Relaxed structures: P42/mbc PdSe(100) on R-3m RbErO2(0001)

1 cell of PdSe(100) on 8 of RbErO2(0001), with [001] along [1-210]; the film is strained by +1.8% and −2.5% in the plane and +0.7% along its normal. The learned potential PET-MAD placed the film on the substrate, for up to three pairs of terminations. DFT then relaxed up to 6 Å on each side of the interface, with the rest of the substrate held and the rest of the film rigid, and the same atoms of each slab alone.

The interface (24 Er, 48 O, 48 Pd, 24 Rb and 48 Se atoms), relaxed in r2SCAN+rVV10:
192
Lattice="-6.8495 0 0 0 -11.8637 0 0 0 57.6" pbc="T T F"
Rb -5.265 -8.973 7.171
Rb -0.128 -6.007 7.171
Rb -1.84 -3.042 7.171
Rb -3.553 -0.076 7.171
O -3.491 -9.922 9.015
O -5.203 -6.956 9.015
O -0.066 -3.99 9.015
O -1.778 -1.024 9.015
O -6.809 -9.859 9.122
O -1.671 -6.893 9.122
O -3.384 -3.927 9.122
O -5.096 -0.961 9.122
Er -1.707 -10.869 10.12
Er -3.419 -7.903 10.12
Er -5.132 -4.937 10.12
Er -6.844 -1.972 10.12
Er -5.152 -10.881 10.268
Er -0.014 -7.915 10.268
Er -1.727 -4.949 10.268
Er -3.439 -1.983 10.268
O -3.403 -11.847 11.403
O -5.116 -8.881 11.403
O -1.751 -8.917 11.351
O -3.463 -5.951 11.351
O -6.828 -5.916 11.403
O -5.175 -2.985 11.351
O -1.691 -2.95 11.403
O -0.038 -0.019 11.351
Rb -3.425 -9.886 13.454
Rb 0 -9.886 13.454
Rb -5.137 -6.92 13.454
Rb -1.712 -6.92 13.454
Rb -3.425 -3.955 13.454
Rb 0 -3.955 13.454
Rb -5.137 -0.989 13.454
Rb -1.712 -0.989 13.454
O -5.137 -10.875 15.557
O -1.712 -10.875 15.557
O -3.425 -7.909 15.557
O 0 -7.909 15.557
O -5.137 -4.943 15.557
O -1.712 -4.943 15.557
O -3.425 -1.977 15.557
O 0 -1.977 15.557
Er -5.137 -8.898 16.687
Er -1.712 -8.898 16.687
Er -3.425 -5.932 16.687
Er 0 -5.932 16.687
Er -5.137 -2.966 16.687
Er -1.712 -2.966 16.687
Er -3.425 0 16.687
Er 0 0 16.687
O -3.425 -9.886 17.817
O 0 -9.886 17.817
O -5.137 -6.92 17.817
O -1.712 -6.92 17.817
O -3.425 -3.955 17.817
O 0 -3.955 17.817
O -5.137 -0.989 17.817
O -1.712 -0.989 17.817
Rb -5.137 -10.875 19.92
Rb -1.712 -10.875 19.92
Rb -3.425 -7.909 19.92
Rb 0 -7.909 19.92
Rb -5.137 -4.943 19.92
Rb -1.712 -4.943 19.92
Rb -3.425 -1.977 19.92
Rb 0 -1.977 19.92
O -6.829 -11.841 22.009
O -5.17 -8.906 21.983
O -1.688 -8.876 22.028
O -3.403 -5.917 22.039
O -0.025 -5.947 21.983
O -5.112 -2.962 22.02
O -1.742 -2.99 21.978
O -3.449 -0.009 21.954
Er -3.426 -9.882 23.091
Er -5.141 -6.917 23.117
Er -6.847 -3.96 23.105
Er -1.713 -0.984 23.076
Er -0.02 -9.892 23.243
Er -1.727 -6.927 23.222
Er -3.442 -3.966 23.248
Er -5.154 -0.995 23.179
O -0.035 -1.991 24.147
O -1.78 -10.916 24.174
O -5.093 -10.844 24.247
O -3.465 -7.938 24.18
O -5.202 -4.977 24.203
O -3.374 -1.947 24.245
O -6.8 -7.883 24.283
O -1.66 -4.907 24.283
Rb -3.505 -0.044 26.148
Rb -4.935 -8.794 26.246
Rb -1.487 -2.794 26.194
Rb -0.057 -5.957 26.284
Se -5.512 -11.355 28.963
Se -1.937 -11.372 29.032
Pd -0.314 -9.442 29.103
Se -5.555 -4.353 29.247
Se -1.893 -4.381 29.277
Pd -3.727 -9.791 29.639
Pd -5.681 -1.935 29.616
Pd -3.735 -5.938 29.717
Pd -1.732 -1.944 29.665
Se -5.337 -7.993 30.033
Se -2.129 -7.993 30.048
Pd -0.279 -11.486 30.887
Pd -0.287 -5.019 31.051
Se -5.234 -2.273 31.933
Se -2.188 -2.284 31.973
Pd -3.711 -4.229 32.155
Pd -3.704 -0.439 32.408
Pd -5.46 -8.224 32.513
Pd -1.958 -8.228 32.514
Se -5.553 -10.708 32.601
Se -1.847 -10.714 32.607
Se -5.473 -5.786 32.713
Se -1.949 -5.789 32.714
Pd -0.276 -2.511 33.403
Pd -0.272 -11.305 34.383
Se -5.404 -8.065 34.986
Se -1.988 -8.067 34.986
Pd -5.403 -5.61 35.184
Pd -1.99 -5.613 35.183
Se -5.557 -3.142 35.153
Se -1.837 -3.142 35.157
Pd -3.697 -1.542 35.397
Pd -3.697 -9.693 35.535
Se -2.145 -11.57 35.947
Se -5.249 -11.57 35.95
Pd -0.272 -8.639 36.582
Pd -0.271 -2.705 37.007
Se -5.25 -5.637 37.641
Se -2.142 -5.641 37.64
Pd -3.695 -3.763 38.053
Pd -3.697 -7.474 38.19
Pd -5.4 -11.542 38.405
Pd -1.994 -11.545 38.405
Se -5.557 -9.074 38.435
Se -1.837 -9.075 38.434
Se -5.402 -2.134 38.603
Se -1.988 -2.135 38.601
Pd -0.272 -5.373 39.207
Pd -0.272 -8.507 40.246
Se -5.405 -11.742 40.848
Se -1.991 -11.748 40.85
Se -5.557 -4.802 41.017
Se -1.835 -4.809 41.019
Pd -5.4 -2.332 41.047
Pd -1.994 -2.34 41.047
Pd -3.698 -6.405 41.261
Pd -3.697 -10.119 41.398
Se -5.25 -8.24 41.813
Se -2.145 -8.241 41.809
Pd -0.273 -11.173 42.445
Pd -0.271 -5.242 42.87
Se -5.251 -2.309 43.505
Se -2.144 -2.309 43.502
Pd -3.697 -4.186 43.916
Pd -3.698 -0.473 44.054
Se -5.558 -10.736 44.298
Se -1.835 -10.739 44.297
Pd -5.4 -8.266 44.269
Pd -1.994 -8.269 44.267
Se -5.404 -5.812 44.468
Se -1.99 -5.814 44.463
Pd -0.274 -2.575 45.07
Pd -0.273 -11.342 46.044
Se -5.456 -8.082 46.736
Se -1.939 -8.083 46.733
Se -5.54 -3.167 46.839
Se -1.854 -3.167 46.841
Pd -5.431 -5.643 46.936
Pd -1.962 -5.646 46.934
Pd -3.698 -1.581 47.001
Pd -3.698 -9.652 47.267
Se -5.228 -11.602 47.512
Se -2.168 -11.602 47.51
Pd -0.273 -8.804 48.395
Pd -0.27 -2.379 48.551
Se -5.279 -5.874 49.385
Se -2.109 -5.881 49.384
Pd -3.697 -7.977 49.71
Pd -3.691 -4.043 49.753
Pd -5.647 -0.061 49.839
Pd -1.738 -0.06 49.836
Se -5.548 -9.504 50.175
Se -1.847 -9.504 50.173
Pd -0.27 -4.453 50.262
Se -5.478 -2.508 50.457
Se -1.909 -2.504 50.458

The strained slab of P42/mbc PdSe(100) alone (48 Pd and 48 Se atoms), relaxed in r2SCAN+rVV10:
96
Lattice="-6.8495 0 0 0 -11.8637 0 0 0 34.56" pbc="T T F"
Se -5.466 -11.254 6.513
Se -1.907 -11.254 6.513
Pd -0.262 -9.354 6.676
Se -5.531 -4.239 6.843
Se -1.843 -4.238 6.843
Pd -3.686 -9.703 7.212
Pd -5.655 -1.832 7.231
Pd -1.719 -1.831 7.232
Pd -3.687 -5.795 7.33
Se -5.288 -7.902 7.615
Se -2.085 -7.902 7.614
Pd -0.262 -11.437 8.418
Pd -0.263 -4.905 8.623
Se -5.206 -2.199 9.515
Se -2.17 -2.199 9.516
Pd -3.688 -4.153 9.734
Pd -3.687 -0.352 9.913
Se -5.546 -10.636 10.144
Se -1.827 -10.636 10.143
Pd -5.446 -8.147 10.07
Pd -1.928 -8.148 10.069
Se -5.449 -5.713 10.276
Se -1.926 -5.714 10.275
Pd -0.264 -2.424 10.964
Pd -0.262 -11.228 11.939
Se -5.394 -7.989 12.542
Se -1.979 -7.99 12.542
Pd -5.393 -5.533 12.74
Pd -1.98 -5.536 12.739
Se -5.547 -3.066 12.709
Se -1.827 -3.066 12.713
Pd -3.687 -1.466 12.953
Pd -3.687 -9.616 13.091
Se -5.239 -11.493 13.506
Se -2.135 -11.494 13.503
Pd -0.262 -8.562 14.138
Pd -0.261 -2.629 14.563
Se -5.24 -5.561 15.197
Se -2.132 -5.564 15.196
Pd -3.686 -3.686 15.61
Pd -3.687 -7.398 15.746
Pd -5.39 -11.466 15.961
Pd -1.984 -11.468 15.961
Se -5.547 -8.997 15.991
Se -1.827 -8.998 15.99
Se -5.392 -2.058 16.159
Se -1.979 -2.059 16.157
Pd -0.262 -5.296 16.763
Pd -0.262 -8.43 17.802
Se -5.396 -11.665 18.404
Se -1.981 -11.672 18.406
Se -5.547 -4.726 18.573
Se -1.825 -4.733 18.575
Pd -5.39 -2.256 18.603
Pd -1.984 -2.264 18.603
Pd -3.688 -6.329 18.817
Pd -3.687 -10.042 18.954
Se -5.24 -8.164 19.369
Se -2.135 -8.165 19.366
Pd -0.263 -11.097 20.001
Pd -0.261 -5.166 20.426
Se -5.242 -2.232 21.061
Se -2.134 -2.233 21.059
Pd -3.687 -4.109 21.473
Pd -3.688 -0.397 21.61
Pd -5.39 -8.19 21.825
Pd -1.984 -8.193 21.823
Se -5.548 -10.659 21.854
Se -1.825 -10.662 21.853
Se -5.394 -5.735 22.024
Se -1.98 -5.737 22.019
Pd -0.264 -2.499 22.626
Pd -0.263 -11.266 23.6
Se -5.446 -8.005 24.292
Se -1.929 -8.007 24.289
Se -5.531 -3.09 24.395
Se -1.844 -3.09 24.397
Pd -5.421 -5.567 24.492
Pd -1.952 -5.57 24.49
Pd -3.688 -1.504 24.558
Pd -3.688 -9.575 24.823
Se -5.218 -11.525 25.068
Se -2.158 -11.526 25.066
Pd -0.263 -8.728 25.952
Pd -0.26 -2.302 26.107
Se -5.269 -5.798 26.941
Se -2.099 -5.804 26.94
Pd -3.687 -7.901 27.266
Pd -3.681 -3.967 27.309
Pd -5.637 -11.848 27.395
Pd -1.728 -11.848 27.392
Se -5.538 -9.427 27.731
Se -1.837 -9.427 27.729
Pd -0.26 -4.377 27.818
Se -5.468 -2.431 28.013
Se -1.899 -2.427 28.014

The interface (24 Er, 48 O, 48 Pd, 24 Rb and 48 Se atoms), relaxed in r2SCAN+rVV10:
192
Lattice="-6.8495 0 0 0 -11.8637 0 0 0 57.6" pbc="T T F"
Rb -5.265 -8.973 6.994
Rb -0.128 -6.007 6.994
Rb -1.84 -3.042 6.994
Rb -3.553 -0.076 6.994
O -3.491 -9.922 8.838
O -5.203 -6.956 8.838
O -0.066 -3.99 8.838
O -1.778 -1.024 8.838
O -6.809 -9.859 8.945
O -1.671 -6.893 8.945
O -3.384 -3.927 8.945
O -5.096 -0.961 8.945
Er -1.707 -10.869 9.943
Er -3.419 -7.903 9.943
Er -5.132 -4.937 9.943
Er -6.844 -1.972 9.943
Er -5.152 -10.881 10.091
Er -0.014 -7.915 10.091
Er -1.727 -4.949 10.091
Er -3.439 -1.983 10.091
O -3.403 -11.847 11.226
O -5.116 -8.881 11.226
O -1.751 -8.917 11.174
O -3.463 -5.951 11.174
O -6.828 -5.916 11.226
O -5.175 -2.985 11.174
O -1.691 -2.95 11.226
O -0.038 -0.019 11.174
Rb -3.425 -9.886 13.277
Rb 0 -9.886 13.277
Rb -5.137 -6.92 13.277
Rb -1.712 -6.92 13.277
Rb -3.425 -3.955 13.277
Rb 0 -3.955 13.277
Rb -5.137 -0.989 13.277
Rb -1.712 -0.989 13.277
O -5.137 -10.875 15.38
O -1.712 -10.875 15.38
O -3.425 -7.909 15.38
O 0 -7.909 15.38
O -5.137 -4.943 15.38
O -1.712 -4.943 15.38
O -3.425 -1.977 15.38
O 0 -1.977 15.38
Er -5.137 -8.898 16.51
Er -1.712 -8.898 16.51
Er -3.425 -5.932 16.51
Er 0 -5.932 16.51
Er -5.137 -2.966 16.51
Er -1.712 -2.966 16.51
Er -3.425 0 16.51
Er 0 0 16.51
O -3.425 -9.886 17.64
O 0 -9.886 17.64
O -5.137 -6.92 17.64
O -1.712 -6.92 17.64
O -3.425 -3.955 17.64
O 0 -3.955 17.64
O -5.137 -0.989 17.64
O -1.712 -0.989 17.64
Rb -5.137 -10.875 19.743
Rb -1.712 -10.875 19.743
Rb -3.425 -7.909 19.743
Rb 0 -7.909 19.743
Rb -5.137 -4.943 19.743
Rb -1.712 -4.943 19.743
Rb -3.425 -1.977 19.743
Rb 0 -1.977 19.743
O -5.167 -8.916 21.789
O -1.683 -8.887 21.838
O -3.4 -5.903 21.842
O -0.028 -5.934 21.792
O -1.741 -2.976 21.814
O -3.45 -0.025 21.805
O -6.827 -11.856 21.862
O -5.114 -2.947 21.864
Er -3.42 -9.888 22.903
Er -5.138 -6.911 22.905
Er -0.001 -3.95 22.935
Er -1.712 -0.99 22.941
Er -0.017 -9.895 23.045
Er -1.724 -6.923 23.037
Er -3.441 -3.96 23.06
Er -5.154 -0.999 23.062
O -1.769 -10.898 24.01
O -3.469 -7.934 23.962
O -5.19 -4.979 24.006
O -0.054 -2.009 24.031
O -5.08 -10.844 24.086
O -6.799 -7.874 24.068
O -1.666 -4.913 24.099
O -3.374 -1.946 24.123
Rb -3.343 -11.781 26.049
Rb -5.009 -8.819 25.957
Rb -6.796 -5.898 26.062
Rb -1.631 -2.941 26.089
Se -6.5 -7.959 28.849
Se -3.137 -7.951 28.761
Pd -1.391 -10.081 28.871
Pd -4.812 -9.764 29.267
Pd -4.817 -6.189 29.501
Se -6.6 -4.494 29.524
Se -3.043 -4.498 29.494
Se -6.482 -11.481 29.715
Se -3.147 -11.483 29.719
Pd -6.256 -2.111 29.704
Pd -3.392 -2.123 29.694
Pd -1.425 -8.01 30.556
Pd -1.418 -5.025 31.281
Se -6.533 -1.763 32.085
Se -3.175 -1.765 32.084
Pd -6.466 -11.195 32.197
Pd -3.232 -11.196 32.2
Se -6.677 -8.719 32.244
Se -3.035 -8.718 32.232
Pd -4.854 -7.11 32.461
Pd -4.853 -3.424 32.54
Se -6.426 -5.276 32.947
Se -3.277 -5.275 32.938
Pd -1.433 -2.36 33.596
Pd -1.435 -8.264 34.028
Se -6.415 -11.198 34.662
Se -3.308 -11.197 34.66
Pd -4.861 -9.321 35.074
Pd -4.862 -1.169 35.211
Pd -6.564 -5.24 35.426
Pd -3.158 -5.237 35.425
Se -6.722 -2.771 35.455
Se -2.999 -2.768 35.455
Se -6.568 -7.695 35.625
Se -3.155 -7.693 35.621
Pd -1.438 -10.931 36.228
Pd -1.436 -2.202 37.267
Se -6.568 -5.441 37.87
Se -3.152 -5.439 37.869
Se -6.721 -10.364 38.036
Se -3.001 -10.364 38.04
Pd -6.567 -7.896 38.068
Pd -3.154 -7.894 38.067
Pd -4.861 -0.1 38.281
Pd -4.861 -3.814 38.419
Se -6.413 -1.937 38.834
Se -3.309 -1.936 38.83
Pd -1.436 -4.868 39.465
Pd -1.435 -10.801 39.89
Se -6.414 -7.87 40.524
Se -3.306 -7.866 40.523
Pd -4.859 -9.744 40.937
Pd -4.861 -6.032 41.074
Se -6.721 -4.433 41.318
Se -3.001 -4.432 41.318
Pd -6.564 -1.964 41.288
Pd -3.158 -1.962 41.289
Se -6.566 -11.372 41.487
Se -3.152 -11.371 41.485
Pd -1.436 -8.134 42.09
Pd -1.436 -5 43.129
Se -6.569 -1.764 43.732
Se -3.155 -1.758 43.734
Pd -6.564 -11.174 43.931
Pd -3.158 -11.166 43.931
Se -6.721 -8.704 43.9
Se -2.999 -8.697 43.903
Pd -4.862 -7.101 44.144
Pd -4.861 -3.388 44.282
Se -6.414 -5.266 44.697
Se -3.309 -5.265 44.693
Pd -1.437 -2.333 45.328
Pd -1.435 -8.264 45.754
Se -6.435 -11.191 46.394
Se -3.289 -11.19 46.392
Pd -4.861 -9.334 46.802
Pd -4.861 -1.153 46.91
Se -6.681 -2.769 47.132
Se -3.043 -2.767 47.131
Pd -6.443 -5.253 47.176
Pd -3.278 -5.252 47.174
Se -6.547 -7.695 47.285
Se -3.174 -7.694 47.282
Pd -1.437 -10.976 48.022
Pd -1.437 -1.996 48.816
Se -6.497 -5.555 49.645
Se -3.226 -5.555 49.644
Pd -6.286 -8.085 49.659
Pd -3.435 -8.085 49.656
Se -6.657 -10.469 49.807
Se -3.063 -10.468 49.807
Pd -4.856 -0.269 49.758
Pd -4.863 -3.807 50.085
Pd -1.437 -4.139 50.336
Se -6.527 -2.007 50.581
Se -3.194 -2.015 50.584

The strained slab of P42/mbc PdSe(100) alone (48 Pd and 48 Se atoms), relaxed in r2SCAN+rVV10:
96
Lattice="-6.8495 0 0 0 -11.8637 0 0 0 35.84" pbc="T T F"
Se -6.514 -7.869 7.004
Se -3.213 -7.868 7.003
Pd -1.436 -10.033 7.125
Pd -4.862 -9.683 7.454
Pd -4.863 -6.11 7.795
Se -6.699 -4.474 7.81
Se -3.028 -4.474 7.808
Se -6.549 -11.42 7.955
Se -3.174 -11.419 7.952
Pd -6.628 -2.073 7.972
Pd -3.097 -2.073 7.971
Pd -1.44 -7.962 8.759
Pd -1.44 -5.051 9.581
Se -6.538 -1.752 10.333
Se -3.196 -1.752 10.331
Pd -6.513 -11.175 10.426
Pd -3.218 -11.175 10.424
Se -6.701 -8.705 10.458
Se -3.03 -8.704 10.456
Pd -4.866 -7.121 10.717
Pd -4.867 -3.43 10.763
Se -6.427 -5.281 11.205
Se -3.305 -5.28 11.203
Pd -1.443 -2.349 11.838
Pd -1.442 -8.259 12.267
Se -6.422 -11.193 12.902
Se -3.315 -11.192 12.899
Pd -4.868 -9.316 13.313
Pd -4.869 -1.164 13.451
Pd -6.571 -5.235 13.666
Pd -3.165 -5.232 13.664
Se -6.729 -2.766 13.695
Se -3.006 -2.763 13.694
Se -6.575 -7.69 13.865
Se -3.162 -7.688 13.86
Pd -1.445 -10.926 14.467
Pd -1.443 -2.197 15.506
Se -6.575 -5.436 16.109
Se -3.159 -5.435 16.109
Se -6.728 -10.359 16.276
Se -3.008 -10.359 16.28
Pd -6.574 -7.891 16.307
Pd -3.161 -7.889 16.306
Pd -4.868 -0.095 16.52
Pd -4.868 -3.809 16.658
Se -6.42 -1.932 17.073
Se -3.317 -1.931 17.07
Pd -1.443 -4.863 17.705
Pd -1.442 -10.796 18.13
Se -6.421 -7.865 18.764
Se -3.313 -7.861 18.763
Pd -4.866 -9.739 19.177
Pd -4.868 -6.027 19.313
Pd -6.571 -1.959 19.528
Pd -3.165 -1.957 19.528
Se -6.728 -4.428 19.558
Se -3.008 -4.427 19.557
Se -6.573 -11.367 19.726
Se -3.159 -11.366 19.725
Pd -1.443 -8.129 20.33
Pd -1.443 -4.995 21.369
Se -6.576 -1.759 21.971
Se -3.162 -1.753 21.973
Se -6.728 -8.699 22.14
Se -3.006 -8.692 22.142
Pd -6.571 -11.169 22.17
Pd -3.165 -11.161 22.17
Pd -4.869 -7.096 22.384
Pd -4.868 -3.383 22.521
Se -6.421 -5.261 22.936
Se -3.316 -5.26 22.933
Pd -1.444 -2.328 23.568
Pd -1.442 -8.259 23.993
Se -6.442 -11.186 24.634
Se -3.296 -11.185 24.632
Pd -4.868 -9.329 25.041
Pd -4.868 -1.148 25.15
Pd -6.45 -5.248 25.416
Pd -3.285 -5.247 25.413
Se -6.688 -2.764 25.372
Se -3.05 -2.762 25.371
Se -6.554 -7.69 25.525
Se -3.181 -7.689 25.522
Pd -1.444 -10.971 26.262
Pd -1.444 -1.991 27.055
Pd -6.293 -8.08 27.898
Pd -3.442 -8.08 27.895
Se -6.504 -5.55 27.884
Se -3.233 -5.55 27.883
Se -6.664 -10.464 28.047
Se -3.07 -10.463 28.046
Pd -4.864 -0.264 27.998
Pd -4.87 -3.802 28.325
Pd -1.444 -4.134 28.575
Se -6.533 -2.002 28.82
Se -3.201 -2.01 28.823
